Relaxed crystal structures

BiTiSbO6 (P312), relaxed in r2SCAN:
{"group": "P312", "cell": {"a": 5.232, "c": 4.959}, "sites": [["Bi", "1a", 0, 0, 0], ["Ti", "1d", "1/3", "2/3", 0.5], ["Sb", "1f", "2/3", "1/3", 0.5], ["O", "6l", 0.0022, 0.3716, 0.2824]]}

BiHfSbO6 (P312), relaxed in r2SCAN:
{"group": "P312", "cell": {"a": 5.404, "c": 4.926}, "sites": [["Bi", "1a", 0, 0, 0], ["Hf", "1d", "1/3", "2/3", 0.5], ["Sb", "1f", "2/3", "1/3", 0.5], ["O", "6l", -0.0128, 0.3582, 0.2786]]}

LiBi2SbO6 (P21/c), relaxed in r2SCAN:
{"group": "P2_1/n", "cell": {"a": 5.506, "b": 5.979, "c": 7.787, "beta": 91.18}, "sites": [["Bi", "4e", 0.9941, 0.0546, 0.2522], ["Li", "2b", 0.5, 0, 0], ["Sb", "2c", 0, 0.5, 0], ["O", "4e", 0.1134, 0.4583, 0.2441], ["O", "4e", 0.6912, 0.3351, 0.0423], ["O", "4e", 0.1597, 0.2116, 0.9437]]}

BiTiSbO6 (P-31c), relaxed in r2SCAN:
{"group": "P-31c", "cell": {"a": 5.232, "c": 9.916}, "sites": [["Bi", "2b", 0, 0, 0], ["Ti", "2c", "1/3", "2/3", 0.25], ["Sb", "2d", "2/3", "1/3", 0.25], ["O", "12i", 0.0023, 0.3716, 0.1412]]}

BiTiSbO6 (P-31c), relaxed in HSE06:
{"group": "P-31c", "cell": {"a": 5.212, "c": 9.944}, "sites": [["Bi", "2b", 0, 0, 0], ["Ti", "2c", "1/3", "2/3", 0.25], ["Sb", "2d", "2/3", "1/3", 0.25], ["O", "12i", 0.0024, 0.371, 0.1422]]}

Sr2BiSbO6 (P21/c), relaxed in r2SCAN:
{"group": "P2_1/n", "cell": {"a": 5.867, "b": 6, "c": 8.357, "beta": 89.75}, "sites": [["Sr", "4e", 0.9882, 0.045, 0.2504], ["Bi", "2b", 0.5, 0, 0], ["Sb", "2c", 0, 0.5, 0], ["O", "4e", 0.0939, 0.4656, 0.2287], ["O", "4e", 0.7257, 0.3122, 0.0462], ["O", "4e", 0.1824, 0.2267, 0.9461]]}
